Relaxed point defects in CsBa3Te3N3 (P2/m)

Each is one defect in a periodic cell, named by the atoms that it adds and removes. Nearby atoms may have rearranged, and its site needn't be the most stable one. Unless it was free, the lattice is the bulk crystal's, which may come from another functional.

One interstitial H atom (Ba15Cs5HN15Te15, charge +1), loosely relaxed in r2SCAN:
51
Lattice="-9.9772 -4.9938 -0.0401 4.9886 -9.9876 0.02 3.6414 0 14.704" pbc="T T T"
N -9.879 -5.08 -0.025
N -5.639 -10.062 0.919
N -0.685 -9.972 0.94
N -5.683 -4.881 0.944
N -0.585 -4.882 0.966
N 4.525 -10.161 1.073
H 0.807 -2.189 2.557
Te -3.131 -12.484 3.728
Ba -5.55 -10.083 3.739
Te -3.222 -7.468 3.662
Te 1.8 -7.419 3.708
Te -3.09 -2.419 3.732
Ba -0.663 -9.946 3.795
Ba -0.748 -5.047 3.813
Ba -5.533 -4.829 3.777
Te 1.899 -2.464 3.771
Ba 4.251 -9.836 3.894
Ba -3.2 -7.452 7.244
Te -5.724 -4.969 7.245
Ba -3.192 -12.429 7.314
Ba 1.789 -12.434 7.34
Te -0.704 -9.934 7.262
Te 4.292 -9.945 7.331
Ba 1.78 -7.443 7.321
Te -0.702 -4.94 7.271
Te 4.249 -4.915 7.252
Ba 1.751 -2.437 7.5
Te -3.195 -12.446 10.845
Ba -0.71 -9.942 10.765
Ba 4.262 -9.943 10.837
Te -3.218 -7.457 10.778
Ba -0.733 -4.963 10.793
Ba 4.282 -4.971 10.822
Ba -5.7 -4.947 10.778
Te 1.782 -12.445 10.877
Te 1.792 -7.442 10.853
Te 1.787 -2.472 10.931
N -0.739 -9.822 13.632
N -5.674 -4.994 13.641
N 4.31 -9.987 13.703
N -0.769 -5.027 13.657
N 4.396 -4.938 13.718
Cs -3.633 -7.469 14.48
Cs 1.066 -12.405 14.633
N -1.365 -9.943 14.628
Cs 6.219 -7.565 14.635
Cs 1.257 -7.413 14.6
N 3.633 -9.98 14.674
N -1.402 -4.951 14.654
N 3.728 -4.91 14.695
Cs 1.113 -2.498 14.658

One interstitial H atom (Ba15Cs5HN15Te15, charge -1), loosely relaxed in r2SCAN:
51
Lattice="-9.9772 -4.9938 -0.0401 4.9886 -9.9876 0.02 3.6414 0 14.704" pbc="T T T"
Cs -2.771 -12.695 0.043
N -4.997 -10.005 -0.004
N -0.076 -10.032 0
Cs 2.607 -7.652 0.034
Cs -2.499 -7.495 -0.008
N -4.945 -4.964 0.014
N 0.002 -5.016 0.012
N -5.618 -10.041 1.001
N -0.731 -10.036 0.984
N -5.585 -4.969 1.008
N -0.648 -5.024 1.001
N 4.771 -9.862 1.111
H -9.186 -5.119 1.283
Ba -5.671 -9.986 3.834
Ba -0.684 -9.989 3.836
Ba 4.307 -9.951 3.791
Te -3.181 -7.481 3.783
Te 1.782 -7.471 3.811
Ba -5.67 -4.978 3.839
Ba -0.684 -4.971 3.843
Te -3.179 -2.48 3.773
Te 1.821 -2.498 3.813
Te -3.162 -12.455 3.859
Te -0.703 -9.98 7.344
Ba -3.211 -7.48 7.342
Te -5.694 -4.995 7.341
Te -0.71 -4.991 7.35
Ba -3.195 -12.497 7.364
Ba 1.778 -12.488 7.367
Te 4.27 -9.985 7.367
Ba 1.786 -7.488 7.357
Te 4.279 -4.993 7.371
Ba 1.787 -2.48 7.352
Ba -0.724 -10.005 10.849
Te -3.236 -12.473 10.88
Te 1.77 -12.482 10.921
Ba 4.258 -10.001 10.877
Te -3.194 -7.521 10.858
Te 1.77 -7.496 10.907
Ba -0.746 -4.994 10.871
Ba 4.264 -4.997 10.875
Te 1.745 -2.54 10.864
Ba -5.741 -5.022 11.02
N -0.734 -9.968 13.693
N 4.224 -10.019 13.72
N -5.629 -5.167 13.697
N -0.666 -4.966 13.721
N 4.288 -5.007 13.725
N 8.327 -9.897 14.469
Cs -3.839 -7.462 14.631
Cs 1.39 -2.312 14.658

One interstitial H atom (Ba15Cs5HN15Te15, atomic moments summing to 0.7 μB), loosely relaxed in r2SCAN:
51
Lattice="-9.9772 -4.9938 -0.0401 4.9886 -9.9876 0.02 3.6414 0 14.704" pbc="T T T"
Cs -2.638 -12.518 0.024
N -5.008 -10.002 -0.003
N -0.055 -10.037 0.021
Cs 2.549 -7.599 0.049
N -5.011 -4.956 -0.008
N 0.028 -5.025 0.014
N -5.64 -10.049 0.996
N -0.736 -10.04 0.988
N -5.683 -4.958 0.966
N -0.639 -5.026 0.991
N 4.845 -9.909 1.154
H -9.147 -5.147 1.389
Te -3.203 -12.474 3.816
Ba -5.687 -9.979 3.84
Te -3.207 -7.487 3.767
Te 1.77 -7.475 3.815
Ba -5.688 -4.973 3.809
Ba -0.704 -4.976 3.837
Te -3.203 -2.473 3.776
Te 1.773 -2.457 3.756
Ba -0.718 -9.987 3.851
Ba 4.247 -9.956 3.924
Te -0.705 -9.988 7.339
Ba -3.203 -7.49 7.319
Te -5.706 -4.993 7.308
Te -0.721 -4.988 7.345
Ba 1.775 -2.486 7.338
Ba -3.214 -12.486 7.359
Ba 1.779 -12.477 7.363
Te 4.271 -9.979 7.399
Ba 1.773 -7.488 7.37
Te 4.27 -4.987 7.373
Ba -0.716 -9.991 10.839
Ba -5.706 -5.011 10.79
Te -3.207 -12.491 10.907
Te 1.769 -12.491 10.923
Ba 4.263 -9.993 10.893
Te -3.2 -7.496 10.861
Te 1.78 -7.491 10.921
Ba -0.722 -4.994 10.861
Ba 4.271 -5.009 10.872
Te 1.777 -2.519 10.892
N -5.649 -5.148 13.646
N -0.736 -9.954 13.7
N -0.699 -4.959 13.721
N 4.335 -5.023 13.739
N 4.268 -10.032 13.757
N 8.46 -9.937 14.548
Cs -3.738 -7.559 14.623
Cs 1.152 -7.481 14.691
Cs 1.292 -2.437 14.685
